Relaxed structures from a DFT study of F on O's site in a stack of monoclinic HfO2(001) between TaC(001) electrodes

They can include metastable forms and reference structures, such as a clean host or a free molecule. Learned potentials proposed many of the starting structures, and made any amorphous part.

A periodic cell (C65FHf60O119Ta65), relaxed in r2SCAN:
310
Lattice="11.465 0 0 0.1213 11.555 0 0.0955 0.932 28.1631" pbc="T T T"
Ta 11.393 0.479 0.033
C 10.91 2.716 0.029
C 3.867 3.557 0.005
C 1.249 5.369 0.004
Ta 3.404 5.72 0.048
Ta 5.197 8.569 0.034
Ta 9.795 9.388 0.015
C 9.187 0.065 0.065
Ta 4.269 1.343 0.074
Ta 8.816 2.337 0.088
Ta 1.633 3.152 0.089
Ta 6.118 3.952 0.088
Ta 7.98 6.659 0.056
Ta 0.891 7.583 0.059
C 4.891 10.709 0.086
Ta 7.134 11.215 0.093
Ta 10.539 4.985 0.201
Ta 5.657 6.246 2.139
C 11.383 0.489 2.226
Ta 2.112 0.919 2.204
C 4.33 1.363 2.23
Ta 6.566 1.824 2.196
C 1.692 3.144 2.237
Ta 3.919 3.587 2.237
C 6.107 4.036 2.248
C 10.536 4.942 2.245
C 3.493 5.812 2.215
C 7.9 6.717 2.209
Ta 10.132 7.21 2.243
C 0.873 7.598 2.225
Ta 3.072 8.039 2.218
C 5.294 8.488 2.205
Ta 7.525 8.927 2.162
C 9.715 9.384 2.213
Ta 0.451 9.84 2.229
C 2.666 10.258 2.21
C 7.091 11.15 2.241
C 8.753 2.269 2.256
Ta 10.933 2.663 2.254
Ta 8.272 4.511 2.268
Ta 1.337 5.379 2.262
Ta 4.865 10.7 2.259
Ta 9.323 11.572 2.25
C 2.131 0.927 4.443
Ta 4.351 1.367 4.444
Ta 1.683 3.143 4.446
C 3.908 3.589 4.449
Ta 6.124 4.052 4.442
C 8.332 4.492 4.443
Ta 3.509 5.82 4.431
C 5.7 6.262 4.435
Ta 7.894 6.718 4.442
C 3.082 8.03 4.421
C 7.507 8.93 4.446
C 0.464 9.821 4.433
C 4.876 10.704 4.449
Ta 7.088 11.141 4.449
Ta 11.399 0.495 4.457
C 6.543 1.82 4.451
Ta 8.741 2.27 4.474
C 10.963 2.708 4.487
Ta 10.545 4.939 4.45
C 1.283 5.369 4.463
C 10.123 7.158 4.468
Ta 0.875 7.59 4.469
Ta 5.301 8.479 4.451
Ta 9.715 9.368 4.457
Ta 2.662 10.255 4.461
C 9.3 11.604 4.456
Ta 8.339 4.512 6.623
C 7.912 6.709 6.647
Ta 3.109 7.987 6.62
Ta 0.418 9.824 6.633
Ta 4.933 10.694 6.639
C 11.402 0.482 6.678
Ta 2.166 0.972 6.681
C 4.335 1.371 6.654
Ta 6.507 1.821 6.709
C 8.759 2.271 6.665
C 1.712 3.151 6.683
Ta 3.875 3.611 6.662
C 6.113 4.04 6.652
C 10.542 4.938 6.676
Ta 1.291 5.338 6.677
C 3.496 5.81 6.68
Ta 5.719 6.264 6.725
Ta 10.078 7.168 6.714
C 0.865 7.588 6.668
C 5.305 8.482 6.664
Ta 7.528 8.935 6.743
C 9.713 9.38 6.66
C 2.677 10.251 6.662
C 7.102 11.159 6.651
Ta 9.297 11.577 6.664
Ta 10.998 2.706 6.757
Ta 2.665 10.175 8.718
Ta 11.462 0.436 8.822
Ta 4.309 1.291 8.822
Ta 8.752 2.31 8.755
Ta 6.08 3.972 8.809
C 8.328 4.469 8.829
Ta 10.547 4.956 8.835
Ta 7.897 6.552 8.817
Ta 0.901 7.602 8.814
C 3.078 8.009 8.843
Ta 5.257 8.56 8.812
Ta 9.785 9.467 8.826
Ta 7.135 11.273 8.807
C 2.186 0.932 8.944
Ta 1.735 3.176 8.859
C 3.89 3.586 8.876
Ta 3.458 5.84 8.88
C 0.494 9.814 8.869
C 4.873 10.685 8.918
C 9.347 11.633 8.909
C 6.539 1.843 8.96
C 1.284 5.373 8.957
C 5.698 6.229 8.98
C 10.046 7.137 9.008
C 7.537 9.01 8.983
C 10.945 2.701 9.089
O 7.859 6.438 10.928
O 0.31 7.661 10.896
O 4.433 1.462 10.97
F 8.559 2.461 10.993
O 5.721 8.38 10.964
O 9.695 9.657 11.02
O 0.913 11.725 10.988
O 3.742 5.656 11.054
Hf 5.828 6.015 11.137
O 7.153 11.416 11.086
Hf 6.384 1.876 11.159
O 1.461 2.977 11.204
Hf 10.755 2.974 11.237
O 6.105 3.976 11.156
O 10.424 4.971 11.225
Hf 7.571 9.465 11.17
Hf 9.82 6.948 11.347
O 2.957 8.742 11.286
Hf 2.561 1.018 11.644
Hf 10.926 10.905 12.011
Hf 2.659 4.414 12.209
Hf 1.545 7.964 12.325
O 10.301 1.266 12.398
Hf 4.516 9.099 12.414
O 8.426 8.219 12.557
O 3.585 10.933 12.594
O 1.707 6.041 12.806
O 3.212 2.527 13.123
O 5.402 7.219 13.215
O 0.758 9.668 13.167
O 6.383 9.819 13.301
O 1.484 0.659 13.5
O 5.971 1.551 13.515
O 8.915 3.053 13.539
O 11.001 7.315 13.471
O 4.125 4.837 13.657
O 1 3.899 13.767
O 8.085 6.064 13.917
O 3.207 8.499 13.909
O 10.089 10.796 13.898
Hf 7.296 7.854 14.173
Hf 9.475 1.299 14.333
Hf 4.891 3.092 14.388
Hf 2.444 10.566 14.376
Hf 0.387 5.746 14.485
Hf 1.641 2.269 14.746
Hf 6.241 11.351 14.7
Hf 4.104 6.66 14.83
Hf 10.791 9.064 14.8
Hf 8.436 4.416 14.873
O 11.139 1.845 15.202
O 6.475 4.006 15.234
O 8.853 8.631 15.241
O 4.274 11.081 15.153
O 2.051 6.358 15.321
O 8.119 11.779 15.491
O 3.533 2.49 15.749
O 10.412 4.777 15.67
O 5.948 7.043 15.797
O 1.253 9.427 15.75
O 6.57 9.639 16.043
O 8.872 2.577 16.121
O 11.237 7.23 16.117
O 2.049 11.89 16.053
O 4.288 5.038 16.254
O 5.754 1.069 16.416
O 3.641 7.894 16.545
O 1.274 3.335 16.57
O 10.454 10.157 16.578
O 8.168 5.465 16.743
Hf 3.8 0.584 17.005
Hf 10.729 2.921 17.023
Hf 1.654 7.548 17.045
Hf 8.449 9.792 16.965
Hf 6.157 5.218 17.113
Hf 7.5 1.604 17.337
Hf 9.894 6.245 17.442
Hf 5.358 8.537 17.398
Hf 0.748 10.834 17.406
Hf 2.996 3.962 17.466
O 11.186 1.091 17.767
O 8.935 8.016 17.822
O 4.433 10.358 17.8
O 6.641 3.397 17.872
O 2.126 5.787 17.917
O 8.534 11.491 18.247
O 3.851 2.227 18.348
O 10.804 4.563 18.366
O 6.235 6.85 18.448
O 1.684 9.169 18.394
O 2.447 11.708 18.619
O 9.259 2.494 18.672
O 11.588 7.121 18.749
O 7.024 9.411 18.66
O 4.733 4.761 18.838
O 6.448 1.252 19.173
O 4.268 8.209 19.221
O 11.212 10.541 19.248
O 1.928 3.632 19.255
O 8.889 5.944 19.35
Hf 10.104 0.772 19.587
Hf 3.341 10.022 19.622
Hf 5.618 3.068 19.701
Hf 1.049 5.452 19.69
Hf 7.913 7.736 19.685
Hf 2.365 1.779 19.984
Hf 9.337 4.105 20.038
Hf 7.079 11.035 20.023
Hf 4.793 6.463 20.129
Hf 0.161 8.746 20.112
O 0.358 1.493 20.381
O 9.626 8.533 20.396
O 5.081 10.713 20.433
O 2.802 6.06 20.544
O 7.355 3.68 20.557
O 4.243 2.086 20.931
O 8.951 11.291 20.893
O 11.212 4.386 20.987
O 6.682 6.678 21.091
O 2.071 9.026 21.055
O 2.777 11.491 21.196
O 9.567 2.204 21.255
O 7.331 9.189 21.284
O 0.551 6.835 21.387
O 5.152 4.482 21.549
O 1.993 2.801 21.835
O 4.393 7.608 21.84
O 6.713 12.195 21.872
O 9.016 4.944 21.986
O 11.242 9.738 21.986
Hf 4.697 11.811 22.198
Hf 11.447 2.482 22.257
Hf 2.445 7.185 22.326
Hf 9.19 9.5 22.277
Hf 7.064 4.755 22.392
Hf 8.29 1.439 22.64
Hf 3.652 3.481 22.624
Hf 10.785 5.721 22.719
Hf 1.544 10.536 22.677
O 9.633 7.474 22.797
Hf 6.135 8.158 22.775
O 0.587 12.29 23.088
O 3.122 5.432 23.15
O 5.284 10.093 23.18
O 4.525 1.872 23.515
O 7.237 3.046 23.51
O 9.148 11.297 23.47
O 0.214 4.043 23.569
O 6.928 6.35 23.722
O 2.42 8.84 23.728
O 3.224 11.425 23.702
O 9.932 2.156 23.861
O 7.835 9.007 23.887
O 1.033 6.667 24.058
O 4.961 7.926 24.429
O 2.774 3.337 24.535
O 9.818 5.399 24.619
Hf 8.799 7.13 24.647
O 0.592 10.351 24.602
Hf 4.059 9.777 24.81
Hf 10.699 11.819 24.817
Hf 2.264 5.248 25.04
Hf 3.251 1.464 25.188
Hf 0.689 8.447 25.159
O 10.301 8.178 25.28
Hf 10.63 3.555 25.419
Hf 6.785 2.722 25.916
Hf 5.685 6.688 25.89
Hf 7.625 10.159 25.881
O 7.258 12.171 25.927
O 11.391 1.663 25.986
O 6.211 4.767 25.999
O 3.61 6.345 26.003
O 4.777 2.145 26.121
O 8.772 3.164 26.127
O 0.92 4.365 26.137
O 7.566 7.752 26.11
O 5.591 9.805 26.076
O 9.634 10.644 26.061
O 3.124 11.181 26.088
C 2.229 1.872 28.004
C 6.661 2.737 28.13
C 5.747 7.14 28.069
C 10.21 8.089 28.147
C 3.189 8.965 28.073
C 7.612 9.908 28.079
C 0.567 10.763 28.093
C 8.439 5.44 28.157
Ta 2.738 11.203 28.157

A periodic cell (C65FHf60O119Ta65), relaxed in r2SCAN:
310
Lattice="11.465 0 0 0.1213 11.555 0 0.0955 0.932 28.1631" pbc="T T T"
Ta 11.389 0.483 0.043
C 10.912 2.723 0.045
C 3.868 3.559 0.017
C 8.343 4.508 0.014
C 1.248 5.372 0.021
C 10.113 7.158 -0.001
Ta 5.197 8.573 0.037
Ta 9.792 9.393 0.021
C 9.187 0.069 0.078
Ta 4.269 1.35 0.083
Ta 8.816 2.338 0.107
Ta 1.626 3.154 0.102
Ta 6.119 3.953 0.098
Ta 3.403 5.719 0.054
Ta 7.978 6.662 0.066
Ta 0.889 7.588 0.069
C 4.887 10.709 0.092
Ta 7.133 11.217 0.099
Ta 10.536 4.984 0.217
C 11.379 0.491 2.236
Ta 2.116 0.92 2.223
C 4.327 1.367 2.239
Ta 6.558 1.83 2.205
C 1.689 3.148 2.247
C 3.487 5.815 2.225
Ta 5.652 6.244 2.154
C 7.897 6.718 2.222
C 0.869 7.601 2.233
Ta 3.071 8.044 2.226
C 5.292 8.489 2.21
Ta 7.521 8.926 2.175
C 9.712 9.387 2.223
Ta 0.446 9.847 2.242
C 2.664 10.261 2.213
C 7.09 11.154 2.248
C 8.75 2.271 2.278
Ta 10.933 2.661 2.275
Ta 3.918 3.591 2.253
C 6.104 4.04 2.264
Ta 8.267 4.52 2.286
C 10.531 4.944 2.264
Ta 1.333 5.384 2.275
Ta 10.128 7.217 2.26
Ta 4.869 10.705 2.268
Ta 9.315 11.57 2.265
Ta 4.343 1.376 4.449
Ta 3.503 5.82 4.446
C 3.077 8.034 4.429
C 0.456 9.826 4.443
Ta 11.399 0.497 4.468
C 2.126 0.932 4.458
C 6.541 1.823 4.473
Ta 8.742 2.275 4.476
C 10.956 2.714 4.506
Ta 1.673 3.147 4.455
C 3.905 3.594 4.468
Ta 6.124 4.047 4.464
C 8.327 4.492 4.474
Ta 10.538 4.939 4.476
C 1.277 5.373 4.478
C 5.697 6.261 4.451
Ta 7.894 6.713 4.457
C 10.117 7.161 4.481
Ta 0.865 7.597 4.48
Ta 5.301 8.479 4.461
C 7.502 8.932 4.452
Ta 9.7 9.374 4.471
Ta 2.667 10.26 4.47
C 4.871 10.709 4.454
Ta 7.072 11.157 4.459
C 9.295 11.612 4.474
Ta 3.097 7.984 6.628
Ta 0.413 9.83 6.64
Ta 4.918 10.69 6.639
C 11.394 0.492 6.702
Ta 2.149 0.984 6.69
C 4.325 1.375 6.665
C 8.758 2.279 6.723
C 1.706 3.158 6.707
Ta 3.88 3.622 6.681
C 6.109 4.042 6.692
Ta 8.329 4.49 6.662
C 10.538 4.943 6.707
Ta 1.3 5.346 6.694
C 3.493 5.812 6.693
Ta 5.7 6.27 6.737
C 7.903 6.712 6.673
Ta 10.079 7.168 6.719
C 0.857 7.595 6.676
C 5.298 8.484 6.668
Ta 7.521 8.95 6.74
C 9.707 9.384 6.67
C 2.668 10.257 6.671
C 7.088 11.161 6.66
Ta 9.286 11.594 6.681
Ta 6.524 1.822 6.753
Ta 10.977 2.718 6.778
Ta 2.662 10.179 8.728
Ta 11.449 0.453 8.848
Ta 4.311 1.318 8.84
Ta 7.911 6.552 8.845
Ta 0.876 7.609 8.824
C 3.07 8.012 8.844
Ta 5.258 8.557 8.813
Ta 9.763 9.485 8.831
Ta 7.083 11.277 8.825
C 2.178 0.936 8.941
Ta 8.772 2.293 8.857
Ta 1.692 3.176 8.906
C 3.889 3.588 8.892
Ta 6.087 3.962 8.853
C 8.322 4.481 8.893
Ta 10.556 4.97 8.863
Ta 3.446 5.84 8.901
C 0.481 9.822 8.861
C 4.858 10.689 8.904
C 9.334 11.63 8.937
C 6.542 1.849 9.024
C 1.271 5.38 8.991
C 5.701 6.225 9.002
C 10.044 7.15 9.005
C 7.525 9.01 8.967
C 10.941 2.711 9.098
O 7.841 6.536 10.942
O 0.282 7.721 10.899
O 5.698 8.387 10.947
O 4.395 1.463 10.959
O 3.734 5.685 11.046
O 9.686 9.651 11.026
O 6.953 11.323 11.002
O 0.914 11.667 10.983
O 1.429 2.973 11.171
O 6.101 3.968 11.218
Hf 5.812 6.012 11.19
Hf 7.542 9.435 11.165
Hf 6.322 1.817 11.272
O 10.388 5.064 11.279
O 2.957 8.782 11.258
Hf 10.558 3.04 11.368
Hf 9.813 7.021 11.431
Hf 2.512 1.045 11.651
Hf 10.932 10.883 12.035
Hf 2.592 4.42 12.17
Hf 1.564 7.985 12.301
O 10.294 1.243 12.351
Hf 4.52 9.133 12.406
O 8.427 8.286 12.603
O 3.575 10.954 12.569
O 1.651 6.055 12.755
O 3.149 2.582 13.115
F 7.801 0.516 13.19
O 5.415 7.22 13.187
O 0.789 9.658 13.173
O 9.16 3.195 13.346
O 6.353 9.802 13.312
O 1.478 0.66 13.491
O 5.737 1.674 13.511
O 10.977 7.338 13.456
O 4.067 4.91 13.6
O 0.992 3.924 13.757
O 8.105 6.134 13.91
O 3.225 8.504 13.886
O 10.218 10.84 13.978
Hf 7.285 7.941 14.224
Hf 9.438 1.288 14.272
Hf 4.821 3.22 14.417
Hf 2.487 10.588 14.371
Hf 0.389 5.765 14.46
Hf 6.354 11.453 14.624
Hf 1.621 2.279 14.734
Hf 8.474 4.454 14.777
Hf 4.11 6.678 14.797
Hf 10.84 9.072 14.829
O 6.518 4.051 15.144
O 4.337 11.107 15.099
O 11.137 1.849 15.171
O 8.898 8.659 15.242
O 2.063 6.376 15.285
O 10.423 4.79 15.645
O 8.184 11.725 15.677
O 3.503 2.488 15.754
O 5.952 7.032 15.774
O 1.303 9.431 15.757
O 8.842 2.593 15.998
O 6.605 9.594 15.984
O 2.082 11.888 16.038
O 11.263 7.232 16.106
O 4.319 4.972 16.177
O 5.8 1.081 16.378
O 3.664 7.881 16.535
O 1.262 3.345 16.561
O 10.499 10.119 16.631
O 8.193 5.461 16.689
Hf 3.856 0.579 16.955
Hf 10.722 2.919 16.959
Hf 1.678 7.55 17.032
Hf 8.467 9.825 16.955
Hf 6.193 5.211 17.061
Hf 7.551 1.587 17.333
Hf 3.007 3.946 17.443
Hf 9.906 6.246 17.417
Hf 5.389 8.537 17.368
Hf 0.786 10.844 17.404
O 11.193 1.094 17.743
O 6.651 3.39 17.821
O 8.944 8.008 17.805
O 4.456 10.351 17.771
O 2.15 5.78 17.888
O 3.883 2.224 18.328
O 10.812 4.555 18.341
O 8.573 11.481 18.313
O 6.26 6.844 18.415
O 1.707 9.164 18.393
O 9.256 2.494 18.611
O 7.037 9.421 18.638
O 2.481 11.708 18.602
O 0.147 7.119 18.735
O 4.746 4.767 18.796
O 6.463 1.248 19.15
O 1.956 3.629 19.239
O 4.298 8.21 19.205
O 8.903 5.942 19.324
O 11.263 10.561 19.269
Hf 10.126 0.773 19.569
Hf 3.368 10.021 19.601
Hf 5.631 3.067 19.655
Hf 1.07 5.447 19.664
Hf 7.935 7.739 19.654
Hf 2.393 1.775 19.961
Hf 9.359 4.104 20.002
Hf 7.11 11.038 20.018
Hf 4.814 6.459 20.098
Hf 0.185 8.746 20.099
O 0.384 1.508 20.362
O 9.645 8.543 20.381
O 5.104 10.716 20.416
O 7.37 3.688 20.515
O 2.819 6.064 20.523
O 4.268 2.088 20.916
O 8.979 11.308 20.919
O 11.233 4.388 20.966
O 2.094 9.027 21.048
O 6.698 6.682 21.067
O 9.588 2.215 21.225
O 2.796 11.491 21.184
O 7.352 9.191 21.274
O 0.569 6.835 21.375
O 5.166 4.488 21.52
O 2.017 2.802 21.823
O 4.412 7.602 21.825
O 6.731 12.195 21.861
O 9.035 4.95 21.953
O 11.262 9.728 21.988
Hf 11.473 2.485 22.234
Hf 4.717 11.81 22.177
Hf 2.465 7.185 22.307
Hf 9.209 9.501 22.269
Hf 7.083 4.752 22.356
Hf 8.316 1.433 22.615
Hf 3.676 3.482 22.604
Hf 10.797 5.722 22.695
Hf 1.561 10.535 22.663
O 9.649 7.476 22.791
Hf 6.151 8.151 22.755
O 3.135 5.428 23.138
O 0.602 12.29 23.078
O 5.302 10.09 23.171
O 4.547 1.873 23.503
O 7.259 3.048 23.477
O 9.154 11.296 23.482
O 0.228 4.047 23.555
O 6.945 6.345 23.701
O 2.436 8.841 23.722
O 3.245 11.423 23.69
O 9.95 2.156 23.845
O 7.849 9.004 23.886
O 1.046 6.669 24.049
O 4.977 7.921 24.42
O 2.784 3.331 24.522
O 9.822 5.394 24.603
Hf 8.806 7.128 24.635
O 0.603 10.348 24.597
Hf 4.076 9.775 24.795
Hf 10.712 11.818 24.809
Hf 2.267 5.242 25.023
Hf 3.276 1.464 25.163
Hf 0.699 8.444 25.153
O 10.314 8.167 25.284
Hf 10.633 3.556 25.399
Hf 6.795 2.727 25.926
Hf 5.688 6.694 25.893
Hf 7.634 10.162 25.876
O 7.259 12.17 25.942
O 11.377 1.664 25.997
O 6.218 4.773 26.011
O 3.608 6.338 26.004
O 4.782 2.153 26.126
O 8.781 3.17 26.133
O 0.922 4.365 26.132
O 7.577 7.739 26.113
O 5.599 9.793 26.08
O 9.643 10.648 26.068
O 3.138 11.188 26.083
C 2.226 1.875 28.024
C 6.663 2.739 28.135
C 5.745 7.142 28.08
C 3.186 8.968 28.079
C 7.614 9.911 28.083
C 0.565 10.765 28.104
Ta 2.742 11.207 28.156

A periodic cell (C65FHf60O119Ta65), relaxed in r2SCAN:
310
Lattice="11.465 0 0 0.1213 11.555 0 0.0955 0.932 28.1631" pbc="T T T"
Ta 11.386 0.471 0.028
C 10.898 2.712 0.028
C 3.858 3.549 -0.002
C 1.239 5.366 -0.002
Ta 3.398 5.722 0.04
Ta 5.195 8.572 0.03
Ta 9.782 9.381 0.008
C 9.175 0.059 0.064
Ta 4.253 1.333 0.067
Ta 8.81 2.33 0.08
Ta 1.622 3.152 0.081
Ta 6.106 3.936 0.076
Ta 7.965 6.653 0.05
Ta 0.876 7.574 0.064
C 4.88 10.702 0.081
Ta 7.125 11.215 0.088
Ta 10.53 4.98 0.198
Ta 5.65 6.24 2.14
C 11.371 0.481 2.226
Ta 2.093 0.915 2.202
C 4.317 1.356 2.22
Ta 6.555 1.822 2.196
C 8.743 2.262 2.25
C 1.681 3.137 2.234
Ta 3.902 3.577 2.227
C 6.094 4.029 2.232
C 10.525 4.935 2.243
C 3.482 5.806 2.207
C 7.888 6.709 2.204
Ta 10.114 7.206 2.243
C 0.862 7.591 2.225
Ta 3.061 8.03 2.215
C 5.284 8.481 2.197
Ta 7.514 8.912 2.162
C 9.704 9.377 2.211
Ta 0.44 9.839 2.232
C 2.653 10.249 2.205
C 7.081 11.142 2.232
Ta 9.317 11.561 2.247
Ta 10.93 2.651 2.255
Ta 8.265 4.509 2.259
Ta 1.325 5.365 2.258
Ta 4.848 10.695 2.259
C 2.117 0.919 4.44
Ta 4.33 1.349 4.434
C 6.529 1.809 4.436
Ta 1.67 3.146 4.444
C 3.895 3.58 4.438
Ta 6.112 4.043 4.42
C 8.319 4.483 4.436
Ta 10.527 4.929 4.447
Ta 3.495 5.823 4.42
C 5.688 6.256 4.42
Ta 7.887 6.713 4.428
C 3.068 8.023 4.42
Ta 5.289 8.477 4.439
C 7.496 8.922 4.442
C 0.451 9.812 4.435
C 4.863 10.692 4.444
Ta 7.073 11.136 4.439
Ta 11.39 0.488 4.46
Ta 8.733 2.257 4.472
C 10.95 2.701 4.485
C 1.269 5.363 4.464
C 10.109 7.15 4.471
Ta 0.856 7.575 4.47
Ta 9.699 9.363 4.46
Ta 2.652 10.234 4.466
C 9.287 11.596 4.454
C 4.319 1.359 6.649
Ta 3.855 3.601 6.644
C 6.099 4.031 6.604
Ta 8.324 4.506 6.613
Ta 3.094 7.978 6.62
Ta 0.405 9.812 6.637
Ta 4.913 10.686 6.626
C 7.09 11.139 6.649
C 11.388 0.473 6.681
Ta 2.143 0.96 6.678
Ta 6.504 1.773 6.672
C 8.746 2.26 6.663
C 1.691 3.143 6.684
C 10.529 4.931 6.677
Ta 1.277 5.335 6.681
C 3.483 5.8 6.679
Ta 5.702 6.253 6.7
C 7.894 6.703 6.656
Ta 10.064 7.158 6.722
C 0.849 7.579 6.677
C 5.29 8.474 6.67
Ta 7.51 8.938 6.74
C 9.698 9.37 6.667
C 2.661 10.24 6.663
Ta 9.29 11.568 6.663
Ta 10.979 2.7 6.75
Ta 6.085 3.951 8.704
Ta 2.66 10.158 8.719
Ta 11.461 0.439 8.83
Ta 4.283 1.295 8.819
Ta 8.737 2.283 8.75
C 8.315 4.458 8.819
Ta 10.488 4.942 8.842
Ta 7.851 6.557 8.838
Ta 0.886 7.581 8.832
C 3.067 7.989 8.849
Ta 5.254 8.525 8.84
Ta 9.762 9.47 8.835
Ta 7.098 11.286 8.819
C 2.175 0.924 8.941
Ta 1.723 3.191 8.865
C 3.878 3.567 8.862
Ta 3.482 5.834 8.883
C 0.477 9.807 8.87
C 4.86 10.68 8.89
C 9.322 11.631 8.907
C 6.521 1.857 8.958
C 1.272 5.365 8.958
C 5.683 6.218 8.951
C 10.019 7.125 9.007
C 7.522 8.991 8.977
C 10.922 2.693 9.099
O 7.808 6.332 10.943
O 0.259 7.681 10.896
O 5.689 8.481 10.942
O 4.427 1.438 10.952
F 8.492 2.484 11.002
O 9.657 9.671 11.015
O 7.116 11.437 11.049
O 0.89 11.729 10.983
O 3.811 5.572 11.063
O 1.413 2.987 11.196
O 10.395 4.974 11.221
Hf 5.899 5.54 11.156
Hf 7.517 9.473 11.202
Hf 6.353 1.875 11.251
Hf 10.73 2.98 11.272
O 2.945 8.717 11.281
Hf 9.779 6.947 11.377
Hf 2.548 1.007 11.657
Hf 10.901 10.899 12.009
Hf 2.607 4.429 12.228
O 5.925 3.752 12.264
Hf 1.518 7.984 12.327
O 10.264 1.256 12.375
Hf 4.505 9.072 12.434
O 8.386 8.188 12.527
O 3.563 10.92 12.573
O 1.609 6.047 12.743
O 3.205 2.54 13.064
O 0.733 9.685 13.165
O 5.37 7.313 13.338
O 6.411 9.823 13.277
O 1.495 0.678 13.496
O 6.039 1.407 13.502
O 9.05 3.114 13.535
O 10.954 7.33 13.468
O 1.005 3.907 13.782
O 3.942 4.912 13.751
O 8.077 6.072 13.93
O 3.124 8.507 13.902
O 10.083 10.812 13.898
Hf 5.035 3.175 14.091
Hf 7.264 7.857 14.195
Hf 9.503 1.313 14.345
Hf 2.444 10.571 14.375
Hf 0.365 5.756 14.474
Hf 6.267 11.316 14.734
Hf 1.719 2.287 14.751
Hf 10.787 9.076 14.81
Hf 8.431 4.423 14.879
Hf 4.082 6.691 14.874
O 4.282 11.059 15.136
O 11.171 1.841 15.202
O 6.458 4.012 15.247
O 8.852 8.656 15.229
O 2.012 6.401 15.305
O 8.157 11.766 15.526
O 3.62 2.528 15.677
O 10.416 4.787 15.682
O 1.249 9.451 15.758
O 5.971 7.046 15.851
O 6.584 9.601 16.038
O 2.065 11.912 16.042
O 8.88 2.58 16.107
O 11.217 7.252 16.117
O 4.284 5.142 16.332
O 5.797 0.977 16.476
O 1.302 3.331 16.565
O 3.625 7.934 16.56
O 10.46 10.164 16.591
O 8.178 5.461 16.748
Hf 3.826 0.61 16.974
Hf 10.752 2.925 17.006
Hf 1.641 7.555 17.046
Hf 8.459 9.797 16.965
Hf 6.16 5.222 17.126
Hf 7.522 1.596 17.346
Hf 3.036 3.958 17.428
Hf 9.9 6.244 17.44
Hf 5.363 8.535 17.408
Hf 0.765 10.85 17.402
O 11.195 1.098 17.768
O 8.937 8.014 17.822
O 4.434 10.366 17.796
O 6.65 3.386 17.873
O 2.116 5.783 17.898
O 3.876 2.229 18.337
O 8.553 11.486 18.272
O 10.817 4.562 18.366
O 1.685 9.177 18.4
O 6.246 6.851 18.478
O 2.455 11.721 18.609
O 9.271 2.498 18.667
O 11.595 7.127 18.748
O 7.03 9.415 18.663
O 4.752 4.756 18.861
O 6.479 1.255 19.196
O 1.95 3.632 19.239
O 4.274 8.212 19.232
O 11.225 10.55 19.254
O 8.901 5.945 19.358
Hf 10.114 0.775 19.584
Hf 3.352 10.032 19.605
Hf 5.636 3.063 19.699
Hf 1.065 5.443 19.669
Hf 7.922 7.734 19.682
Hf 2.378 1.787 19.966
Hf 9.351 4.104 20.033
Hf 7.094 11.034 20.023
Hf 4.805 6.462 20.131
Hf 0.173 8.751 20.104
O 0.371 1.499 20.38
O 9.635 8.542 20.396
O 5.093 10.716 20.431
O 2.811 6.063 20.539
O 7.369 3.681 20.568
O 4.252 2.087 20.929
O 8.961 11.3 20.913
O 11.224 4.385 20.986
O 6.695 6.677 21.11
O 2.078 9.027 21.056
O 2.784 11.491 21.189
O 9.58 2.207 21.254
O 7.34 9.187 21.289
O 0.557 6.835 21.385
O 5.166 4.483 21.567
O 2.003 2.807 21.829
O 4.401 7.605 21.847
O 6.72 12.194 21.883
O 9.029 4.941 21.993
O 11.25 9.739 21.992
Hf 11.463 2.484 22.248
Hf 4.706 11.81 22.185
Hf 2.45 7.186 22.313
Hf 9.201 9.501 22.273
Hf 7.076 4.753 22.395
Hf 8.301 1.432 22.631
Hf 3.662 3.481 22.617
Hf 10.795 5.721 22.708
Hf 1.553 10.536 22.666
O 9.637 7.473 22.799
Hf 6.145 8.152 22.767
O 3.118 5.428 23.146
O 0.599 12.292 23.092
O 5.294 10.091 23.179
O 4.535 1.872 23.514
O 7.245 3.04 23.527
O 9.15 11.296 23.481
O 0.223 4.046 23.571
O 6.934 6.348 23.736
O 2.425 8.84 23.728
O 3.235 11.422 23.694
O 9.943 2.155 23.86
O 7.841 9.008 23.894
O 1.033 6.67 24.057
O 4.964 7.923 24.427
O 2.777 3.331 24.532
O 9.824 5.396 24.627
Hf 8.807 7.128 24.645
O 0.598 10.348 24.602
Hf 4.067 9.774 24.795
Hf 10.707 11.816 24.811
Hf 2.258 5.242 25.028
Hf 3.259 1.459 25.166
Hf 0.695 8.446 25.157
O 10.309 8.179 25.282
Hf 10.627 3.552 25.406
Hf 6.783 2.717 25.884
Hf 5.685 6.68 25.873
Hf 7.624 10.158 25.86
O 7.251 12.164 25.917
O 11.379 1.657 25.996
O 6.199 4.754 25.987
O 3.606 6.338 25.998
O 4.776 2.138 26.123
O 8.766 3.158 26.125
O 0.924 4.348 26.137
O 7.566 7.744 26.11
O 5.591 9.797 26.078
O 9.631 10.643 26.064
O 3.123 11.179 26.082
C 2.218 1.863 28.011
C 6.654 2.729 28.12
C 5.737 7.13 28.06
C 10.203 8.084 28.148
C 3.179 8.961 28.074
C 7.605 9.905 28.074
C 0.556 10.757 28.094
Ta 2.728 11.188 28.143
C 8.429 5.432 28.154
